Relaxed structures from a DFT study of these cases:
- the reaction Al* + TMEDA(g) → Al(TMEDA)* (TMEDA = tetramethylethylenediamine) at a top Al atom (originally bonded to 5 F) on α-AlF3(01-12) at its fivefold site
- the reaction Al(TMEDA)* + 3 F* → Al vacancy + AlF3(TMEDA)(g) (TMEDA = tetramethylethylenediamine) at a top Al atom (originally bonded to 5 F) on α-AlF3(01-12) at its fivefold site
- the reaction Al* + 3 F* → Al vacancy + AlF3(g) at a top Al atom (originally bonded to 5 F) on α-AlF3(01-12) at its fivefold site
- the reaction Al* + 3 F* + TMEDA(g) → Al vacancy + AlF3(TMEDA)(g) (TMEDA = tetramethylethylenediamine) at a top Al atom (originally bonded to 5 F) on α-AlF3(01-12) at its fivefold site
- the vacancy left by removing a top Al atom (originally bonded to 5 F) and 3 F on α-AlF3(01-12) at its fivefold site
- the etch reaction AlF3(s) + TMEDA(g) → AlF3(TMEDA)(g) (TMEDA = tetramethylethylenediamine) of bulk AlF3 (R-3c)
- a top Al atom (originally bonded to 5 F) carrying 1 TMEDA (TMEDA = tetramethylethylenediamine) on α-AlF3(01-12) at its fivefold site

They can include metastable forms and reference structures, such as a clean host or a free molecule. Learned potentials proposed many of the starting structures, and made any amorphous part.

A slab (Al48C6F144H16N2), relaxed in r2SCAN+rVV10 with the first 56 atoms held:
216
Lattice="13.872 0 0 0.5614 13.8607 0 0 0 30" pbc="T T F"
F 6.68 0.451 6
F 13.616 0.451 6.001
F 3.353 3.916 6
F 10.285 3.914 6.001
F 6.958 7.379 6.001
F 13.898 7.383 6
F 3.633 10.847 6
F 10.57 10.849 6
F 1.965 0.369 7.363
F 8.901 0.369 7.363
F 3.991 1.794 7.396
F 10.927 1.794 7.397
F 5.574 3.834 7.363
F 12.509 3.834 7.362
F 0.663 5.26 7.395
F 7.6 5.259 7.396
F 2.246 7.3 7.363
F 9.181 7.299 7.362
F 4.272 8.725 7.396
F 11.207 8.725 7.395
F 5.854 10.765 7.363
F 12.791 10.765 7.363
F 0.944 12.19 7.396
F 7.88 12.19 7.396
Al 0.153 0.141 7.579
Al 7.089 0.141 7.579
Al 3.762 3.606 7.579
Al 10.697 3.606 7.58
Al 0.434 7.072 7.579
Al 7.37 7.071 7.579
Al 4.042 10.536 7.579
Al 10.978 10.537 7.579
Al 3.605 0.18 7.966
Al 10.541 0.18 7.967
Al 0.277 3.646 7.966
Al 7.214 3.645 7.967
Al 3.886 7.111 7.966
Al 10.822 7.111 7.965
Al 0.559 10.576 7.966
Al 7.494 10.576 7.966
F 6.93 1.913 8.076
F 13.866 1.913 8.076
F 2.002 3.298 8.083
F 8.938 3.297 8.086
F 3.603 5.378 8.076
F 10.539 5.378 8.075
F 5.611 6.763 8.085
F 12.546 6.763 8.082
F 7.211 8.843 8.075
F 14.147 8.843 8.077
F 2.283 10.227 8.084
F 9.219 10.228 8.083
F 3.883 12.308 8.076
F 10.819 12.308 8.077
F 5.891 13.693 8.084
F 12.827 13.693 8.084
F 0.81 6.799 9.416
F 7.753 6.806 9.416
F 4.42 10.262 9.415
F 11.364 10.271 9.413
F 1.092 13.728 9.417
F 8.033 13.732 9.425
F 4.107 3.361 9.461
F 11.042 3.371 9.478
F 3.301 0.593 9.616
F 10.236 0.601 9.62
F 6.949 4.082 9.616
F 13.867 4.076 9.615
F 3.552 7.521 9.611
F 10.495 7.515 9.613
F 7.171 11.011 9.609
F 14.112 11.001 9.614
F 5.724 7.532 10.833
F 5.474 0.593 10.895
F 12.397 0.592 10.893
F 0.696 2.01 10.882
F 7.635 2.012 10.868
F 4.261 5.474 10.935
F 12.661 7.526 10.851
F 0.931 8.94 10.882
F 7.879 8.956 10.86
F 2.403 10.989 10.872
F 9.344 11.003 10.854
F 4.562 12.397 10.859
F 11.508 12.418 10.89
F 2.129 4.061 10.978
F 9.094 4.091 11.008
F 11.206 5.473 10.982
Al 0.285 0.273 11.126
Al 7.224 0.282 11.144
Al 0.539 7.198 11.124
Al 7.47 7.214 11.125
Al 4.16 10.666 11.128
Al 11.094 10.679 11.118
Al 3.889 3.725 11.235
Al 0.414 3.74 11.349
Al 7.357 3.748 11.349
Al 10.832 3.733 11.267
Al 4.014 7.206 11.338
Al 10.943 7.215 11.337
Al 0.693 10.671 11.345
Al 7.629 10.682 11.337
Al 3.757 0.262 11.35
Al 10.681 0.285 11.359
F 3.49 2.003 11.622
F 10.417 2.025 11.646
F 5.622 3.386 11.573
F 12.559 3.367 11.571
F 7.086 5.521 11.607
F 14.019 5.507 11.612
F 2.251 6.894 11.612
F 9.188 6.912 11.617
F 3.761 8.976 11.589
F 10.701 8.984 11.588
F 5.878 10.349 11.609
F 12.809 10.352 11.61
F 7.387 12.442 11.617
F 14.32 12.434 11.621
F 2.555 13.788 11.603
F 9.498 13.796 11.617
F 7.134 7.721 12.846
F 10.779 11.147 12.846
F 6.968 0.747 12.9
F 13.843 0.754 12.854
F 14.068 7.642 12.869
F 3.848 11.122 12.866
F 7.729 3.451 13.042
F 3.654 4.103 12.969
F 4.437 7.009 13.042
F 11.352 6.986 13.045
F 11.024 0.055 13.115
F 0.655 3.51 13.112
F 10.746 4.061 13.084
F 1.08 10.367 13.064
F 8.027 10.406 13.056
F 4.726 13.781 13.051
F 2.138 0.637 14.334
F 4.331 2.051 14.305
F 5.774 4.196 14.284
F 7.883 5.671 14.337
F 2.355 7.595 14.326
F 11.518 9.084 14.322
F 9.301 7.662 14.377
F 4.55 9.081 14.445
F 6.015 11.045 14.415
F 12.955 11.03 14.41
F 1.286 12.502 14.357
F 8.177 12.554 14.385
Al 0.425 0.368 14.466
Al 0.635 7.363 14.505
Al 7.551 7.383 14.486
Al 4.269 10.814 14.512
Al 11.204 10.794 14.476
Al 7.31 0.438 14.565
F 0.885 5.598 14.621
F 9.066 0.638 14.712
F 11.205 2.098 14.732
Al 4.09 3.806 14.762
Al 7.429 3.916 14.837
F 12.708 4.097 14.849
Al 11.057 7.39 14.827
Al 3.909 0.404 14.875
Al 0.608 3.795 14.936
Al 10.897 3.873 14.925
Al 4.131 7.312 14.866
Al 0.851 10.786 14.893
Al 7.783 10.811 14.885
F 12.685 0 15.026
Al 10.874 0.322 14.974
F 2.311 3.457 14.951
F 9.179 3.558 14.977
F 3.757 5.584 14.964
F 10.717 5.645 15.036
F 5.7 0.056 15.145
F 7.123 2.097 15.13
F 5.942 7.039 15.106
F 12.873 7.048 15.1
F 7.429 9.018 15.128
F 9.584 10.449 15.062
F 2.64 10.469 15.093
F 4.133 12.45 15.119
F 11.056 12.408 15.084
F 0.243 2 15.156
F 0.515 8.991 15.155
F 4.376 3.578 16.4
F 7.278 4.407 16.435
F 10.827 7.859 16.423
F 3.487 0.755 16.453
F 3.753 7.7 16.452
F 0.567 11.239 16.472
F 7.539 11.235 16.478
F 10.846 0.399 16.651
H 1.313 6.11 16.947
H 12.468 2.507 16.958
N 0.703 4.06 16.977
H 2.652 4.926 16.951
H 12.932 5.328 16.962
N 10.86 3.846 17.05
H 9.951 1.916 17.164
H 2.212 2.597 17.296
H 8.835 3.308 17.343
C 1.662 5.153 17.332
H 9.489 5.403 17.39
H 11.158 5.956 17.421
H 0.555 2.002 17.54
C 13.257 4.467 17.543
C 9.815 2.906 17.575
C 12.185 3.374 17.555
C 1.224 2.845 17.682
C 10.5 5.143 17.696
H 1.715 5.233 18.42
H 12.047 3.011 18.578
H 13.431 4.821 18.563
H 9.924 2.849 18.661
H 1.298 3.066 18.75
H 10.512 5.007 18.782

A slab (Al48C6F144H16N2), relaxed in r2SCAN+rVV10 with the first 56 atoms held:
216
Lattice="13.872 0 0 0.5614 13.8607 0 0 0 30" pbc="T T F"
F 6.68 0.451 6
F 13.616 0.451 6.001
F 3.353 3.916 6
F 10.285 3.914 6.001
F 6.958 7.379 6.001
F 13.898 7.383 6
F 3.633 10.847 6
F 10.57 10.849 6
F 1.965 0.369 7.363
F 8.901 0.369 7.363
F 3.991 1.794 7.396
F 10.927 1.794 7.397
F 5.574 3.834 7.363
F 12.509 3.834 7.362
F 0.663 5.26 7.395
F 7.6 5.259 7.396
F 2.246 7.3 7.363
F 9.181 7.299 7.362
F 4.272 8.725 7.396
F 11.207 8.725 7.395
F 5.854 10.765 7.363
F 12.791 10.765 7.363
F 0.944 12.19 7.396
F 7.88 12.19 7.396
Al 0.153 0.141 7.579
Al 7.089 0.141 7.579
Al 3.762 3.606 7.579
Al 10.697 3.606 7.58
Al 0.434 7.072 7.579
Al 7.37 7.071 7.579
Al 4.042 10.536 7.579
Al 10.978 10.537 7.579
Al 3.605 0.18 7.966
Al 10.541 0.18 7.967
Al 0.277 3.646 7.966
Al 7.214 3.645 7.967
Al 3.886 7.111 7.966
Al 10.822 7.111 7.965
Al 0.559 10.576 7.966
Al 7.494 10.576 7.966
F 6.93 1.913 8.076
F 13.866 1.913 8.076
F 2.002 3.298 8.083
F 8.938 3.297 8.086
F 3.603 5.378 8.076
F 10.539 5.378 8.075
F 5.611 6.763 8.085
F 12.546 6.763 8.082
F 7.211 8.843 8.075
F 14.147 8.843 8.077
F 2.283 10.227 8.084
F 9.219 10.228 8.083
F 3.883 12.308 8.076
F 10.819 12.308 8.077
F 5.891 13.693 8.084
F 12.827 13.693 8.084
F 0.813 6.802 9.415
F 7.753 6.805 9.418
F 4.419 10.262 9.415
F 11.364 10.273 9.411
F 1.091 13.733 9.421
F 8.036 13.73 9.422
F 4.11 3.359 9.459
F 11.043 3.374 9.481
F 3.291 0.593 9.614
F 10.232 0.602 9.619
F 6.952 4.08 9.619
F 13.866 4.071 9.617
F 3.557 7.523 9.611
F 10.492 7.518 9.609
F 7.169 11.006 9.61
F 14.111 10.999 9.615
F 5.729 7.53 10.839
F 12.665 7.534 10.844
F 9.341 11.004 10.849
F 5.467 0.586 10.878
F 12.395 0.598 10.885
F 0.692 2.013 10.904
F 7.637 2.011 10.87
F 4.268 5.474 10.926
F 0.932 8.942 10.888
F 7.878 8.952 10.867
F 2.4 10.988 10.876
F 4.553 12.396 10.858
F 11.506 12.423 10.888
F 2.129 4.061 10.976
F 9.096 4.095 11.005
F 11.207 5.475 10.987
Al 0.278 0.275 11.131
Al 7.219 0.28 11.136
Al 0.543 7.201 11.123
Al 7.473 7.208 11.128
Al 4.158 10.665 11.128
Al 11.091 10.684 11.115
Al 3.893 3.726 11.229
Al 3.75 0.262 11.346
Al 10.83 3.736 11.273
Al 4.018 7.204 11.338
Al 10.946 7.221 11.326
Al 0.689 10.672 11.348
Al 7.628 10.679 11.338
Al 10.68 0.289 11.359
Al 0.413 3.746 11.355
Al 7.364 3.744 11.357
F 3.493 2.006 11.617
F 10.413 2.029 11.642
F 5.628 3.383 11.578
F 12.556 3.375 11.582
F 7.092 5.516 11.616
F 14.017 5.513 11.605
F 2.256 6.89 11.607
F 9.192 6.911 11.616
F 3.763 8.973 11.59
F 10.696 8.99 11.578
F 5.876 10.349 11.61
F 12.804 10.356 11.611
F 7.386 12.438 11.613
F 14.314 12.435 11.62
F 2.547 13.794 11.608
F 9.495 13.799 11.622
F 10.772 11.158 12.841
F 6.927 0.741 12.877
F 13.823 0.743 12.867
F 14.083 7.631 12.873
F 7.142 7.7 12.856
F 3.845 11.119 12.865
F 3.657 4.116 12.958
F 4.443 7.004 13.042
F 11.366 7.006 13.026
F 4.701 13.781 13.048
F 11.058 0.076 13.109
F 0.648 3.545 13.122
F 7.767 3.455 13.055
F 10.724 4.047 13.099
F 1.065 10.371 13.071
F 8.029 10.402 13.057
F 5.782 4.19 14.242
F 4.31 2.048 14.295
F 2.366 7.603 14.311
F 11.511 9.103 14.287
F 2.111 0.618 14.386
F 7.895 5.66 14.414
F 9.305 7.668 14.373
F 4.552 9.08 14.45
F 6.014 11.042 14.403
F 12.946 11.033 14.439
F 1.236 12.505 14.367
F 8.184 12.546 14.385
Al 0.386 0.37 14.485
Al 7.3 0.426 14.532
Al 0.651 7.367 14.513
Al 7.556 7.376 14.497
Al 4.268 10.812 14.51
Al 11.195 10.811 14.472
F 9.052 0.664 14.555
Al 4.1 3.815 14.742
F 0.909 5.613 14.708
F 11.212 2.129 14.77
Al 11.072 7.414 14.796
Al 3.904 0.399 14.875
F 2.319 3.48 14.927
Al 7.419 3.883 14.851
Al 10.898 3.899 14.948
F 12.716 4.119 14.874
Al 4.133 7.312 14.868
Al 0.844 10.786 14.905
Al 7.778 10.808 14.886
Al 10.824 0.356 14.962
Al 0.613 3.802 14.954
F 3.759 5.586 14.974
F 10.731 5.671 14.98
F 5.694 0.038 15.113
F 12.647 0.037 15.101
F 0.229 2.013 15.139
F 7.114 2.072 15.112
F 9.181 3.551 15.077
F 5.942 7.04 15.112
F 12.878 7.061 15.074
F 7.432 9.014 15.133
F 2.635 10.473 15.086
F 9.583 10.455 15.072
F 4.129 12.443 15.118
F 11.045 12.43 15.059
F 0.523 8.991 15.168
F 4.422 3.574 16.37
F 10.868 7.887 16.398
F 3.539 0.731 16.469
F 7.167 4.306 16.451
F 3.741 7.701 16.45
F 0.577 11.233 16.49
F 7.519 11.234 16.476
F 10.594 0.446 16.618
H 12.478 5.457 16.909
N 0.71 3.901 17.012
H 12.927 2.645 17.107
N 10.877 4.133 17.088
H 8.904 4.933 17.106
H 2.207 5.39 17.129
H 1.356 1.875 17.226
H 2.676 3.056 17.178
H 0.544 6.019 17.246
H 10.21 6.164 17.175
C 1.669 2.867 17.535
C 1.21 5.205 17.528
C 9.886 5.182 17.496
H 9.456 2.674 17.599
C 13.263 3.547 17.616
C 12.197 4.633 17.562
H 11.102 2.078 17.659
C 10.477 2.934 17.87
H 1.656 2.916 18.626
H 12.054 5.058 18.56
H 1.27 5.168 18.618
H 9.83 5.179 18.588
H 13.444 3.266 18.657
H 10.508 3.176 18.936

A slab (Al48C6F144H16N2), relaxed in r2SCAN+rVV10 with the first 56 atoms held:
216
Lattice="13.872 0 0 0.5614 13.8607 0 0 0 30" pbc="T T F"
F 6.68 0.451 6
F 13.616 0.451 6.001
F 3.353 3.916 6
F 10.285 3.914 6.001
F 6.958 7.379 6.001
F 13.898 7.383 6
F 3.633 10.847 6
F 10.57 10.849 6
F 1.965 0.369 7.363
F 8.901 0.369 7.363
F 3.991 1.794 7.396
F 10.927 1.794 7.397
F 5.574 3.834 7.363
F 12.509 3.834 7.362
F 0.663 5.26 7.395
F 7.6 5.259 7.396
F 2.246 7.3 7.363
F 9.181 7.299 7.362
F 4.272 8.725 7.396
F 11.207 8.725 7.395
F 5.854 10.765 7.363
F 12.791 10.765 7.363
F 0.944 12.19 7.396
F 7.88 12.19 7.396
Al 0.153 0.141 7.579
Al 7.089 0.141 7.579
Al 3.762 3.606 7.579
Al 10.697 3.606 7.58
Al 0.434 7.072 7.579
Al 7.37 7.071 7.579
Al 4.042 10.536 7.579
Al 10.978 10.537 7.579
Al 3.605 0.18 7.966
Al 10.541 0.18 7.967
Al 0.277 3.646 7.966
Al 7.214 3.645 7.967
Al 3.886 7.111 7.966
Al 10.822 7.111 7.965
Al 0.559 10.576 7.966
Al 7.494 10.576 7.966
F 6.93 1.913 8.076
F 13.866 1.913 8.076
F 2.002 3.298 8.083
F 8.938 3.297 8.086
F 3.603 5.378 8.076
F 10.539 5.378 8.075
F 5.611 6.763 8.085
F 12.546 6.763 8.082
F 7.211 8.843 8.075
F 14.147 8.843 8.077
F 2.283 10.227 8.084
F 9.219 10.228 8.083
F 3.883 12.308 8.076
F 10.819 12.308 8.077
F 5.891 13.693 8.084
F 12.827 13.693 8.084
F 4.146 3.335 9.412
F 0.817 6.805 9.416
F 7.746 6.805 9.423
F 4.42 10.269 9.424
F 11.36 10.262 9.413
F 1.088 13.737 9.434
F 8.029 13.732 9.419
F 11.044 3.369 9.487
F 3.293 0.603 9.616
F 10.233 0.606 9.615
F 6.934 4.078 9.619
F 13.836 4.07 9.609
F 3.567 7.54 9.613
F 10.503 7.51 9.617
F 7.174 11.002 9.612
F 14.118 11.005 9.614
F 5.458 0.599 10.872
F 12.399 0.593 10.905
F 0.686 2.009 10.885
F 7.609 2.016 10.878
F 2.134 4.065 10.858
F 4.273 5.486 10.867
F 5.73 7.532 10.872
F 12.669 7.526 10.858
F 7.878 8.949 10.875
F 0.95 8.951 10.867
F 2.412 10.995 10.88
F 9.342 10.991 10.864
F 4.562 12.41 10.885
F 11.492 12.406 10.867
F 9.082 4.075 10.998
F 11.209 5.469 10.972
Al 7.21 0.278 11.133
Al 3.884 3.742 11.121
Al 0.547 7.211 11.127
Al 7.483 7.208 11.136
Al 4.161 10.673 11.139
Al 11.097 10.667 11.122
Al 0.279 0.277 11.163
Al 10.678 0.274 11.343
Al 0.42 3.744 11.331
Al 10.831 3.731 11.282
Al 4.019 7.212 11.346
Al 0.697 10.677 11.349
Al 7.629 10.677 11.344
Al 3.747 0.28 11.351
Al 7.358 3.748 11.355
Al 10.956 7.204 11.35
F 3.497 2.044 11.612
F 10.424 2.015 11.647
F 5.598 3.42 11.587
F 12.568 3.388 11.616
F 7.088 5.514 11.618
F 14.039 5.512 11.597
F 2.265 6.893 11.611
F 9.196 6.899 11.62
F 3.772 8.975 11.617
F 10.707 8.972 11.594
F 12.815 10.349 11.607
F 5.877 10.351 11.614
F 7.379 12.438 11.61
F 14.322 12.434 11.624
F 2.562 13.807 11.616
F 9.482 13.803 11.603
F 6.889 0.739 12.869
F 13.876 0.724 12.913
F 3.587 4.214 12.85
F 7.16 7.688 12.868
F 14.106 7.708 12.854
F 3.854 11.135 12.881
F 10.782 11.12 12.852
F 0.816 3.477 13.044
F 4.141 0.007 13.072
F 7.7 3.456 13.069
F 10.658 4.088 13.058
F 4.404 6.94 13.069
F 11.364 6.971 13.061
F 1.09 10.405 13.071
F 8.015 10.401 13.066
F 11.612 13.836 13.06
F 0.958 5.631 14.258
F 2.139 0.633 14.435
F 9.034 0.639 14.408
F 4.323 2.136 14.414
F 5.734 4.133 14.375
F 7.874 5.628 14.41
F 2.399 7.577 14.437
F 9.323 7.617 14.396
F 4.541 9.071 14.428
F 11.512 9.062 14.378
F 6.004 11.027 14.432
F 12.944 11.024 14.417
F 1.228 12.533 14.444
F 8.158 12.534 14.404
Al 7.297 0.412 14.514
F 11.179 2.079 14.529
Al 4.013 3.875 14.488
Al 0.655 7.352 14.491
Al 7.586 7.359 14.508
Al 4.26 10.809 14.527
Al 11.198 10.779 14.491
Al 0.39 0.418 14.592
F 12.721 4.11 14.59
Al 0.626 3.908 14.847
Al 10.79 0.342 14.873
Al 3.89 0.396 14.914
Al 10.969 3.831 14.911
Al 7.475 3.868 14.878
Al 4.162 7.318 14.913
Al 11.093 7.335 14.87
Al 0.833 10.792 14.912
Al 7.775 10.79 14.907
F 2.4 3.508 15.014
F 5.683 0.061 15.103
F 12.594 0.074 15.057
F 0.295 2.11 15.105
F 7.149 2.053 15.133
F 9.216 3.542 15.054
F 3.851 5.514 15.118
F 10.72 5.596 15.074
F 5.96 7.02 15.089
F 12.913 7.002 15.091
F 0.52 8.99 15.122
F 7.443 8.996 15.139
F 9.573 10.446 15.076
F 2.634 10.483 15.11
F 11.045 12.41 15.074
F 4.134 12.453 15.139
F 0.626 4.492 16.428
F 10.458 0.545 16.507
F 3.618 0.814 16.505
H 12.253 1.864 16.541
F 7.151 4.287 16.467
F 3.886 7.715 16.506
F 10.829 7.784 16.46
F 0.535 11.185 16.506
F 7.509 11.219 16.493
H 0.367 0.407 16.927
N 11.217 3.647 16.986
H 12.523 5.32 17.108
H 13.239 3.186 17.155
H 9.619 2.287 17.324
C 12.31 2.646 17.282
H 9.183 4.006 17.457
H 10.828 5.668 17.523
C 11.633 4.943 17.602
C 9.945 3.262 17.667
H 13.455 13.415 17.751
C 13.813 0.105 17.938
H 1.265 2.507 18.078
H 1.253 13.289 18.348
C 12.351 1.953 18.646
H 11.522 1.25 18.742
H 10.112 3.229 18.745
H 11.86 4.78 18.657
N 13.597 1.211 18.817
C 0.913 2.023 19.003
H 1.723 1.39 19.369
H 12.288 2.668 19.47
H 0.718 2.799 19.744

A slab (Al48C6F144H16N2), relaxed in r2SCAN+rVV10 with the first 56 atoms held:
216
Lattice="13.872 0 0 0.5614 13.8607 0 0 0 30" pbc="T T F"
F 6.68 0.451 6
F 13.616 0.451 6.001
F 3.353 3.916 6
F 10.285 3.914 6.001
F 6.958 7.379 6.001
F 13.898 7.383 6
F 3.633 10.847 6
F 10.57 10.849 6
F 1.965 0.369 7.363
F 8.901 0.369 7.363
F 3.991 1.794 7.396
F 10.927 1.794 7.397
F 5.574 3.834 7.363
F 12.509 3.834 7.362
F 0.663 5.26 7.395
F 7.6 5.259 7.396
F 2.246 7.3 7.363
F 9.181 7.299 7.362
F 4.272 8.725 7.396
F 11.207 8.725 7.395
F 5.854 10.765 7.363
F 12.791 10.765 7.363
F 0.944 12.19 7.396
F 7.88 12.19 7.396
Al 0.153 0.141 7.579
Al 7.089 0.141 7.579
Al 3.762 3.606 7.579
Al 10.697 3.606 7.58
Al 0.434 7.072 7.579
Al 7.37 7.071 7.579
Al 4.042 10.536 7.579
Al 10.978 10.537 7.579
Al 3.605 0.18 7.966
Al 10.541 0.18 7.967
Al 0.277 3.646 7.966
Al 7.214 3.645 7.967
Al 3.886 7.111 7.966
Al 10.822 7.111 7.965
Al 0.559 10.576 7.966
Al 7.494 10.576 7.966
F 6.93 1.913 8.076
F 13.866 1.913 8.076
F 2.002 3.298 8.083
F 8.938 3.297 8.086
F 3.603 5.378 8.076
F 10.539 5.378 8.075
F 5.611 6.763 8.085
F 12.546 6.763 8.082
F 7.211 8.843 8.075
F 14.147 8.843 8.077
F 2.283 10.227 8.084
F 9.219 10.228 8.083
F 3.883 12.308 8.076
F 10.819 12.308 8.077
F 5.891 13.693 8.084
F 12.827 13.693 8.084
F 4.146 3.335 9.412
F 0.816 6.805 9.417
F 7.746 6.805 9.422
F 4.419 10.269 9.424
F 11.361 10.264 9.412
F 1.093 13.735 9.428
F 8.03 13.732 9.418
F 11.044 3.37 9.489
F 3.287 0.603 9.614
F 10.23 0.604 9.615
F 6.936 4.076 9.62
F 13.837 4.068 9.611
F 3.565 7.542 9.612
F 10.502 7.51 9.616
F 7.174 11.001 9.613
F 14.119 11 9.616
F 5.454 0.595 10.863
F 12.399 0.594 10.88
F 0.685 2.009 10.893
F 7.609 2.016 10.879
F 2.134 4.064 10.858
F 4.274 5.486 10.864
F 5.73 7.533 10.864
F 12.669 7.527 10.858
F 0.949 8.948 10.876
F 7.878 8.95 10.876
F 2.41 10.992 10.884
F 9.343 10.993 10.861
F 4.556 12.41 10.881
F 11.496 12.407 10.87
F 9.082 4.075 11.002
F 11.208 5.469 10.974
Al 0.275 0.275 11.149
Al 7.21 0.278 11.132
Al 3.883 3.743 11.121
Al 0.547 7.209 11.129
Al 7.481 7.209 11.135
Al 4.162 10.673 11.14
Al 11.096 10.669 11.121
Al 3.744 0.28 11.348
Al 10.682 0.276 11.345
Al 0.42 3.746 11.337
Al 10.831 3.732 11.287
Al 4.02 7.212 11.344
Al 10.954 7.205 11.347
Al 7.632 10.677 11.346
Al 7.357 3.747 11.359
Al 0.696 10.674 11.353
F 3.497 2.044 11.61
F 10.427 2.015 11.648
F 5.597 3.42 11.588
F 12.568 3.39 11.621
F 7.087 5.515 11.618
F 14.04 5.513 11.602
F 2.266 6.891 11.61
F 9.194 6.9 11.618
F 3.774 8.975 11.617
F 10.705 8.974 11.59
F 12.813 10.348 11.609
F 5.878 10.353 11.614
F 7.381 12.438 11.61
F 14.32 12.433 11.618
F 2.554 13.811 11.616
F 9.486 13.802 11.603
F 3.584 4.217 12.849
F 10.782 11.127 12.849
F 6.868 0.738 12.86
F 13.84 0.714 12.897
F 7.151 7.688 12.865
F 14.106 7.689 12.863
F 3.857 11.139 12.881
F 4.13 0.001 13.068
F 0.818 3.503 13.053
F 7.698 3.459 13.074
F 10.653 4.083 13.065
F 4.411 6.94 13.064
F 11.365 6.971 13.054
F 1.083 10.402 13.077
F 8.023 10.407 13.067
F 11.663 13.855 13.061
F 9.038 0.653 14.281
F 11.504 9.068 14.349
F 2.123 0.587 14.448
F 4.304 2.133 14.394
F 5.73 4.12 14.377
F 0.955 5.628 14.368
F 7.862 5.631 14.42
F 2.397 7.579 14.406
F 9.314 7.623 14.372
F 4.543 9.075 14.425
F 6.012 11.03 14.424
F 12.945 11.011 14.438
F 1.186 12.53 14.444
F 8.173 12.539 14.42
Al 7.31 0.417 14.5
Al 4.008 3.875 14.487
Al 0.651 7.355 14.504
Al 7.579 7.363 14.506
Al 4.268 10.812 14.527
Al 11.198 10.784 14.487
Al 0.363 0.408 14.559
F 11.18 2.092 14.578
F 12.715 4.117 14.589
Al 3.893 0.393 14.91
Al 10.768 0.359 14.871
Al 0.618 3.885 14.875
Al 7.47 3.867 14.888
Al 10.959 3.853 14.927
Al 4.155 7.322 14.905
Al 11.082 7.352 14.856
Al 0.834 10.786 14.926
Al 7.779 10.794 14.911
F 2.4 3.519 15.028
F 11.063 12.422 15.05
F 5.689 0.068 15.085
F 7.168 2.047 15.14
F 0.319 2.083 15.06
F 9.209 3.555 15.07
F 3.854 5.518 15.111
F 10.708 5.617 15.063
F 5.954 7.031 15.095
F 12.899 7.022 15.092
F 0.53 8.987 15.141
F 7.445 8.999 15.137
F 2.636 10.492 15.102
F 9.579 10.455 15.083
F 4.149 12.45 15.149
F 12.595 0.112 15.156
H 12.848 2.563 16.447
F 10.804 7.822 16.439
F 10.223 0.528 16.455
F 3.631 0.827 16.497
F 0.571 4.321 16.494
F 7.129 4.281 16.472
F 3.855 7.721 16.492
F 0.554 11.186 16.52
F 7.503 11.21 16.497
N 11.19 3.721 17.002
H 12.649 5.263 17.106
H 11.552 1.685 17.214
C 12.145 2.588 17.259
H 9.494 2.497 17.365
H 10.978 5.782 17.439
H 9.208 4.239 17.569
C 11.71 4.994 17.578
C 9.918 3.43 17.725
H 12.18 0.035 18.334
N 13.833 1.34 18.36
C 13.007 2.543 18.513
H 13.669 3.406 18.55
H 1.777 2.347 18.61
H 11.879 4.859 18.647
H 14.302 13.121 18.594
C 13.146 0.143 18.83
H 1.856 0.6 18.835
H 10.131 3.34 18.792
C 1.25 1.486 19.022
H 12.419 2.516 19.446
H 12.973 0.169 19.919
H 1.15 1.617 20.113
